Relaxed structures: amorphous Si35Zr15Te50 oxide

A learned potential made each cell by melting and quenching, and DFT then relaxed it at 0 K.

A cell of the glass, with its volume free (O68Si12Te17Zr5), relaxed in r2SCAN+rVV10:
102
Lattice="11.5731 0 0 0 11.5731 0 0 0 11.5731" pbc="T T T"
Si 4.249 4.433 0.114
O 2.266 7.921 0.058
O 0.482 9.856 0.285
Te 10.663 3.502 0.395
Si 2.083 9.48 0.357
Si 8.363 9.468 0.449
O 7.831 5.654 0.688
O 0.809 2.865 0.86
O 8.413 10.85 1.307
O 0.557 5.908 1.419
O 8.556 8.154 1.359
O 4.442 4.183 1.724
O 10.476 1.244 1.767
O 2.997 1.83 1.838
O 2.606 9.879 1.831
Si 8.053 6.71 1.873
Te 1.151 1.267 1.959
O 5.616 1.856 2.229
Si 4.233 2.711 2.402
Te 9.431 0.005 2.77
O 9.241 6.053 2.763
O 6.741 6.855 2.811
O 4.857 8.796 2.789
Te 1.259 6.776 2.877
O 7.984 1.214 3.026
Te 6.155 0.266 3.138
Si 3.594 9.768 3.11
O 0.891 2.629 3.399
O 4.066 11.287 3.55
O 2.216 5.425 3.722
O 0.905 0.198 3.903
O 9.954 2.929 3.889
Te 5.232 7.166 3.916
O 3.974 2.954 3.967
O 7.886 10.328 4.004
Si 9.788 6.528 4.218
O 11.415 6.593 4.173
Te 8.385 3.705 4.433
O 2.739 9.345 4.418
O 9.205 8.001 4.494
O 6.064 1.072 4.839
Zr 2.428 3.734 4.857
Te 0.03 1.857 5.006
O 9.329 5.307 5.224
O 6.068 5.812 5.35
O 5.882 8.294 5.289
Zr 2.458 11.24 5.281
O 0.337 3.759 5.602
Te 8.539 9.476 5.551
O 10.09 10.544 5.562
O 1.898 1.764 5.662
O 8.183 2.852 6.059
O 4.085 0.158 6.444
Si 5.467 0.979 6.36
O 3.481 4.307 6.353
O 3.724 6.917 6.588
O 1.338 10.422 6.651
O 5.381 2.495 6.936
Te 5.87 6.82 6.944
O 6.618 0.109 7.155
Te 11.339 5 7.168
O 7.963 6.823 7.178
O 10.147 8.504 7.167
Si 4.565 3.828 7.43
Te 2.283 7.765 7.442
Zr 11.062 10.604 7.468
O 11.455 0.98 7.825
O 10.134 3.505 7.785
O 5.652 4.996 7.798
Te 8.161 3.714 8.054
O 9.082 11.056 8.092
O 0.975 4.061 8.217
O 10.125 5.906 8.481
Te 9.16 7.562 8.489
O 3.368 8.8 8.564
O 7.974 1.984 8.71
O 7.221 9.226 8.688
Te 7.499 0.001 8.821
O 3.743 3.479 8.754
O 1.754 6.598 8.82
Zr 0.165 2.409 9.109
Te 3.367 10.867 9.122
O 0.007 9.847 9.263
O 5.161 10.351 9.436
O 4.311 0.989 9.455
Si 3.482 2.323 9.838
O 1.922 1.903 9.891
Te 5.949 8.579 9.92
O 7.999 4.327 10.009
O 7.215 6.897 10.033
O 10.383 2.216 10.618
O 11.534 4.581 10.684
O 11.257 7.602 10.656
Si 11.121 9.2 10.67
Si 7.135 5.454 10.795
Zr 1.264 6.275 10.847
O 9.545 9.588 10.933
O 2.928 10.48 10.939
O 5.585 5.104 11.058
O 4.131 2.892 11.189
O 2.955 5.278 11.314
O 6.867 9.461 11.367

A cell of the glass, with its volume free (O68Si12Te17Zr5), relaxed in r2SCAN+rVV10:
102
Lattice="11.4076 0 0 0 11.4076 0 0 0 11.4076" pbc="T T T"
O 1.188 3.099 0.075
O 5.278 9.277 0.076
O 8.406 5.498 0.245
O 7.567 7.966 0.242
O 2.757 9.333 0.338
O 4.788 3.912 0.414
O 10.176 7.406 0.356
Zr 0.569 9.923 0.442
O 7.561 10.593 0.473
Si 8.966 4.083 0.824
Si 8.669 6.99 0.815
O 7.633 3.137 0.912
O 4.246 0.163 1.012
Si 4.114 9.985 0.964
O 10.04 10.206 1.04
O 1.166 0.228 1.097
Zr 2.674 4.334 1.222
O 1.729 6.191 1.254
O 4.084 7.115 1.448
O 2.893 2.202 1.673
Si 8.643 10.584 1.743
Te 6.022 3.896 1.821
Te 0.848 1.961 2.065
O 0.804 8.673 2.078
O 9.777 4.404 2.178
O 5.63 2.107 2.263
O 8.725 6.944 2.445
Te 0.459 6.903 2.536
O 1.297 3.837 2.602
O 4.254 9.528 2.557
O 8.799 0.501 2.655
Te 4.008 1.142 2.85
O 4.118 4.554 2.805
O 6.215 7.386 2.834
O 7.886 9.514 2.76
Te 4.405 7.745 3.231
O 1.754 1.072 3.569
Si 9.896 4.291 3.837
Te 7.894 7.967 3.813
O 1.664 7 3.949
O 10.13 2.715 4.059
O 3.975 2.45 4.371
Si 4.167 4.053 4.379
O 8.362 4.681 4.396
O 9.824 8.367 4.359
O 11.017 5.209 4.531
Te 0.972 10.725 4.457
Zr 9.017 1.15 4.567
O 7.348 2.244 4.722
O 5.727 4.397 4.833
O 5.3 8.939 5.025
Si 7.203 3.792 5.17
O 3.051 4.795 5.22
O 2.633 10.554 5.185
O 11.317 0.769 5.353
O 9.084 10.681 5.416
Zr 1.35 5.902 5.708
Si 9.914 9.309 5.705
O 0.092 9.642 5.977
Te 4.869 10.532 5.955
O 2.62 7.329 6.524
O 9.257 1.996 6.753
O 7.49 3.96 6.768
O 11.271 6.72 6.891
Te 2.12 2.82 7.05
O 9.259 8.535 6.985
O 6.521 10.381 7.065
Te 10.892 0.682 7.326
O 1.431 4.544 7.252
O 3.959 9.642 7.341
O 0.256 2.412 7.383
O 4.336 1.12 7.474
Te 9.551 6.648 7.499
Te 4.161 7.486 7.544
O 1.439 0.252 7.609
Si 8.694 3.278 7.64
O 4.029 5.518 7.999
O 9.721 4.412 8.167
Te 1.851 10.026 8.533
Si 6.91 10.639 8.599
O 8.4 11.354 8.742
O 2.619 2.72 8.859
O 7.921 2.655 8.989
O 3.285 7.978 9.148
O 10.041 7.258 9.222
Te 4.22 1.17 9.308
O 5.968 0.241 9.466
O 10.432 1.475 9.461
O 7.005 9.297 9.518
O 3.134 11.01 9.603
Te 4.567 4.842 9.693
O 0.517 10.373 9.836
Te 0.075 3.572 10.009
Te 8.663 1.299 10.083
O 5.064 6.49 10.382
Si 11.061 6.953 10.456
O 2.869 5.165 10.593
O 11.354 5.379 10.599
O 0.997 7.811 10.596
Zr 3.091 7.325 11.116
Si 6.848 9.306 11.138
O 9.881 3.263 11.15

A cell of the glass, with its volume free (O68Si12Te17Zr5), relaxed in r2SCAN+rVV10:
102
Lattice="11.4545 0 0 0 11.4545 0 0 0 11.4545" pbc="T T T"
Te 2.48 6.934 0.336
O 0.659 7.384 0.401
O 9.113 8.248 0.415
O 9.668 1.85 0.773
Te 4.867 2.116 0.836
O 8.515 4.428 0.765
Si 1.452 3.934 0.932
O 11.277 4.138 0.908
O 6.581 1.513 1.138
Te 9.988 5.463 1.18
O 6.055 7.978 1.269
O 4.713 10.234 1.264
O 2.222 5.339 1.355
O 2.021 2.707 1.799
Te 7.938 8.023 1.874
O 7.981 9.961 1.913
Te 10.347 0.581 2.167
Si 4.994 8.887 2.167
O 4.948 3.586 2.25
O 3.639 8.147 2.649
O 8.64 0.752 2.992
O 10.887 2.07 3.097
O 9.503 4.941 3.228
Te 7.021 11.087 3.155
O 1.262 0.239 3.267
Te 8.302 3.466 3.326
O 0.737 4.293 3.36
O 5.889 9.354 3.463
Zr 1.532 2.251 3.67
O 10.681 10.438 3.746
O 9.037 8.155 3.835
O 6.84 4.687 3.88
O 3.68 1.566 3.995
O 1.145 8.783 4.014
Te 5.169 3.625 4.109
O 6.407 2.198 4.275
Si 1.013 10.457 4.301
Te 0.318 5.742 4.364
O 2.094 6.382 4.575
Te 2.897 8.263 4.697
O 2.788 10.333 4.656
O 7.905 10.541 4.811
Te 9.515 9.483 5.044
O 8.857 2.973 5.107
O 2.401 3.463 5.19
Te 4.267 0.317 5.305
O 0.409 2.037 5.657
O 0.549 10.768 5.862
O 0.238 4.766 6.041
Te 6.48 7.341 5.997
Si 1.164 3.403 6.198
O 4.795 6.209 6.245
Te 7.572 2.098 6.326
O 5.111 1.617 6.513
O 8.216 8.455 6.605
O 2.948 0.591 6.675
O 2.097 8.402 6.657
O 5.569 8.77 6.708
O 7.13 3.889 6.794
Zr 0.946 0.702 7.182
Te 0.974 7.141 7.489
O 9.021 1.911 7.606
O 2.515 5.913 7.623
O 7.008 6.382 7.575
O 1.477 2.915 7.709
Si 4.179 6.211 7.753
O 8.623 10.726 7.851
Si 7.569 4.924 8.012
Si 8.275 9.135 8.127
O 4.783 10.512 8.136
O 9.165 5.086 8.208
Zr 4.363 0.956 8.436
Si 9.323 0.582 8.534
O 10.934 0.433 8.553
O 4.496 4.84 8.596
O 4.462 7.552 8.563
Si 5.257 9.018 8.627
O 6.036 2.127 8.804
O 0.301 5.024 8.825
O 9.516 8.488 8.927
O 6.889 8.947 8.911
O 2.072 0.2 8.991
O 0.87 7.948 9.137
Zr 2.281 4.229 9.178
O 3.739 2.759 9.267
O 6.835 4.428 9.35
Si 5.363 3.527 9.394
Si 10.264 4.822 9.385
O 8.732 0.806 10.015
O 9.95 3.331 9.989
O 2.623 5.986 10.227
O 4.744 9.229 10.259
Zr 10.694 8.201 10.498
O 4.578 0.456 10.608
O 10.093 5.981 10.568
Te 1.199 0.037 10.661
O 11.413 10.101 10.682
O 1.718 3.461 10.871
Te 8.47 2.506 10.959
O 5.317 3.52 11.086
Si 4.219 10.427 11.161
O 2.55 10.336 11.325

A cell of the glass, with its volume free (O68Si12Te17Zr5), relaxed in r2SCAN+rVV10:
102
Lattice="11.6457 0 0 0 11.6457 0 0 0 11.6457" pbc="T T T"
Zr 6.222 2.274 0.109
O 0.131 8.168 0.056
O 11.405 1.402 0.208
Si 0.819 2.616 0.327
O 4.891 3.93 0.341
Si 11.001 11.544 0.617
Te 6.406 10.589 0.721
O 2.218 1.99 0.845
O 0.662 10.644 0.802
O 4.673 0.991 0.89
O 0.231 3.659 1.416
Te 9.98 4.311 1.528
Te 1.174 8.803 1.478
O 7.938 5.268 1.721
O 10.162 11.544 2.05
Te 3.603 1.896 2.113
O 6.622 2.258 2.171
Te 7.754 7.051 2.151
O 0.842 7.041 2.305
O 9.511 7.585 2.379
O 9.426 2.883 2.605
O 3.092 0.368 2.997
O 11.55 9.245 3.013
O 10.494 5.173 3.11
O 7.314 0.172 3.741
Te 7.385 2.086 3.836
Zr 11.163 6.962 3.75
Te 10.628 10.869 3.767
O 0.565 0.183 4.018
O 7.379 6.794 4.021
O 7.964 9.359 4.295
O 9.71 1.189 4.534
Te 10.805 2.717 4.501
O 2.911 9.75 4.624
O 5.477 10.149 4.625
O 5.68 2.055 4.77
Si 7.011 10.6 4.825
Zr 2.428 0.091 4.945
Te 2.948 5.693 5.042
O 1.258 7.406 5.031
Si 8.107 7.893 5.014
O 4.398 4.36 5.1
O 4.137 7.109 5.053
O 9.647 7.508 5.242
O 3.153 1.974 5.283
O 0.041 5.293 5.407
Si 4.49 2.809 5.617
O 9.616 3.685 5.756
Te 4.205 9.168 5.862
O 0.116 9.62 5.914
O 0.049 2.175 6.12
O 7.113 7.997 6.333
Si 1.07 8.312 6.334
O 7.477 10.913 6.328
O 3.792 11.087 6.593
Te 10.548 5.103 6.825
O 1.475 0.219 6.86
O 2.668 5.424 6.899
O 2.444 8.747 7.057
O 10.485 11.597 7.114
Si 0.109 0.987 7.209
O 4.904 2.832 7.194
Te 10.52 9.622 7.43
O 0 7.709 7.468
Te 7.991 0.692 7.693
Te 6.727 6.842 7.82
O 0.104 4.167 8.008
O 6.159 0.695 8.119
O 8.619 7.035 8.192
Si 3.01 5.891 8.436
O 4.233 6.972 8.437
Te 2.985 11.005 8.379
Si 5.074 1.864 8.492
O 0.103 1.648 8.684
O 3.663 1.102 8.796
O 8.19 2.391 8.791
O 0.146 9.886 8.778
O 4.524 10.005 8.813
O 8.38 10.949 8.995
O 1.694 6.412 9.151
O 6.449 7.978 9.242
Si 11.64 3.148 9.298
O 3.576 4.616 9.35
O 8.26 4.964 9.552
Zr 0.631 8 9.716
O 5.549 2.654 9.809
O 10.755 6.38 9.824
O 9.616 8.794 9.827
Si 8.643 3.424 9.934
O 10.251 3.373 10.075
Te 9.003 6.822 10.09
Zr 4.354 8.4 10.074
O 2.435 8.765 10.241
Si 8.899 10.168 10.352
O 1.083 3.265 10.494
Te 5.085 5.031 10.474
O 9.939 11.1 11.131
O 6.769 0.357 11.21
O 4.461 6.62 11.244
O 8.021 3.066 11.385
O 7.775 9.604 11.421
O 5.056 9.589 11.629

A cell of the glass, with its volume free (O66Si11Te17Zr5), relaxed in r2SCAN+rVV10:
99
Lattice="11.4465 0 0 0 11.4465 0 0 0 11.4465" pbc="T T T"
O 4.419 3.402 0.204
O 1.039 0.681 0.321
O 10.175 5.698 0.256
O 1.514 3.359 0.606
O 7.118 3.307 0.669
Si 0.45 2.158 0.768
O 7.286 6.732 0.81
O 4.112 10.959 0.751
O 8.276 9.309 0.868
O 3.23 6.003 1.132
Te 1.674 10.479 1.433
Te 1.552 6.694 1.609
O 2.13 8.458 1.714
O 9.457 3.852 1.916
O 11.256 10.147 1.927
Te 7.86 7.977 2.115
O 0.09 1.868 2.314
O 6.082 8.612 2.373
Te 4.728 5.651 3.144
Si 10.893 9.668 3.474
Te 8.736 3.925 3.611
O 2.845 5.357 3.594
O 10.348 8.163 3.615
Si 0.071 2.459 3.795
O 0.814 3.877 3.834
O 6.858 6.194 3.776
O 4.368 7.386 3.832
O 3.888 9.791 3.836
Te 4.61 0.136 3.912
Si 5.327 8.867 3.863
O 9.732 5.396 4.105
O 6.156 10.519 4.052
O 9.813 10.724 4.136
O 0.916 9.741 4.201
O 9.98 2.636 4.323
O 4.966 4.337 4.547
O 0.851 1.373 4.709
Si 1.758 4.839 4.724
O 0.988 6.198 5.167
O 6.217 8.331 5.179
Si 6.961 6.858 5.277
Zr 10.46 6.909 5.34
O 8.128 0.94 5.528
Si 9.294 11.217 5.603
O 4.225 0.63 5.652
O 7.124 3.481 5.818
O 8.435 7.114 5.849
Si 1.184 9.36 5.775
O 2.356 4.089 6.011
Si 5.729 4.313 5.995
O 2.596 8.576 6.057
Si 0.661 0.785 6.209
O 6.121 5.882 6.297
O 11.364 8.518 6.274
O 10.555 0.384 6.4
O 8.698 9.914 6.382
O 1.483 10.837 6.404
Te 3.081 6.905 6.817
O 10.457 5.536 6.956
Te 7.537 1.875 7.086
O 4.836 3.662 7.151
O 1.221 1.783 7.309
O 9.181 2.971 7.287
O 6.255 10.931 7.313
Zr 2.961 2.846 7.521
Te 7.309 9.363 7.544
Te 4.164 10.761 7.664
Te 9.031 4.822 7.882
O 4.567 7.732 7.852
O 8.572 0.622 8.175
O 3.83 1.032 8.267
O 2.214 6.862 8.439
O 2.457 9.823 8.643
O 2.502 3.624 9.225
O 8.031 9.809 9.188
O 11.061 10.11 9.318
O 10.062 4.529 9.411
Te 9.753 1.334 9.537
O 4.893 10.199 9.49
Te 1.284 10.927 9.579
Te 4.157 7.47 9.747
O 8.371 2.556 9.932
O 4.251 5.639 9.915
O 6.117 7.582 10.017
O 8.766 7.464 10.053
O 7.516 5.168 10.256
Te 10.92 6.68 10.301
O 5.835 1.172 10.648
Si 7.398 6.734 10.587
Zr 9.447 9.544 10.624
Te 5.995 3.105 10.651
O 9.279 0.11 10.881
Zr 2.824 4.44 10.988
O 1.297 6.267 11.118
O 1.682 9.803 11.109
Te 5.612 10.813 11.167
O 10.581 2.512 11.321
Zr 9.045 3.985 11.378
O 10.88 8.234 11.372

A cell of the glass, with its volume free (O66Si12Te16Zr5), relaxed in r2SCAN+rVV10:
99
Lattice="11.3958 0 0 0 11.3958 0 0 0 11.3958" pbc="T T T"
O 8.107 2.438 0.005
O 2.215 7.849 0.022
O 9.811 5.061 0.066
O 1.038 5.257 0.145
Si 8.105 8.464 0.248
Si 5.598 5.442 0.329
O 4.091 6.036 0.311
O 9.146 9.721 0.331
O 2.953 11.146 0.342
O 6.637 9.085 0.676
O 5.662 3.932 0.897
Zr 10.819 6.673 1.094
Si 3.269 7.194 1.082
Zr 9.21 3.516 1.236
O 8.834 7.334 1.177
O 6.457 6.427 1.281
O 4.299 1.775 1.369
O 11.114 2.672 1.379
O 10.944 11.28 1.54
O 4.284 8.309 1.648
Si 3.726 0.291 1.713
Si 10.122 9.852 1.672
O 11.136 8.566 1.752
O 5.028 10.726 1.912
Si 5.617 9.199 1.977
Si 4.873 3.125 2.088
O 2.484 6.528 2.35
O 3.625 4.116 2.407
O 7.955 4.459 2.499
O 9.089 1.82 2.687
O 10.547 5.445 2.659
O 2.601 0.321 2.859
Te 10.956 1.466 2.871
Te 7.465 6.235 2.909
O 9.217 10 2.999
Si 2.809 5.194 3.274
O 6.448 8.738 3.274
O 5.637 2.726 3.432
O 1.417 4.453 3.527
O 5.681 5.722 3.579
Si 11.278 4.708 3.909
O 10.653 3.253 4.168
O 8.952 7.948 4.574
Te 8.049 9.638 4.619
O 4.651 0.156 4.744
O 3.398 5.653 4.71
Te 0.776 8.596 4.68
O 2.539 9.238 4.7
O 9.789 0.838 4.902
Zr 2.728 11.328 4.868
Te 8.69 2.416 5.035
O 0.324 10.455 4.996
O 11.182 5.773 5.142
Zr 5.287 1.942 5.281
O 3.125 2.261 5.255
O 7.446 5.83 5.412
Te 5.266 5.901 5.436
O 7.212 1.365 5.577
O 0.967 1.184 5.863
O 5.293 4.135 6.013
O 7.086 8.542 6.148
O 9.452 9.862 6.213
O 0.686 7.915 6.415
O 0.973 3.805 6.484
Te 8.349 7.168 6.451
Te 10.708 11.26 6.541
Te 0.937 5.816 6.734
Te 2.106 2.35 6.85
O 9.438 2.52 6.845
O 3.034 0.025 6.938
O 4.931 2.003 7.403
O 0.78 10.233 7.697
O 10.782 5.682 7.762
O 7.263 3.512 7.902
O 7.102 6.513 7.942
Si 2.248 10.735 8.143
Si 8.674 2.791 8.251
Te 5.425 3.462 8.427
O 3.223 9.541 8.77
O 8.308 1.296 8.919
O 1.547 6.144 9.073
O 9.572 3.664 9.212
O 5.881 10.794 9.225
O 2.079 0.492 9.321
O 5.328 7.94 9.288
Si 6.675 6.997 9.401
Zr 10.999 4.975 9.727
Te 1.22 7.896 9.73
O 0.804 3.324 9.783
O 5.812 2.272 9.948
O 3.459 3.994 9.907
Te 4.738 9.611 10.005
O 6.259 5.637 10.245
O 7.842 7.852 10.156
Te 7.193 1.087 10.444
O 10.984 7.209 10.438
O 0.585 9.956 10.689
Te 1.205 0.226 11.028
Te 2.11 3.686 11.119
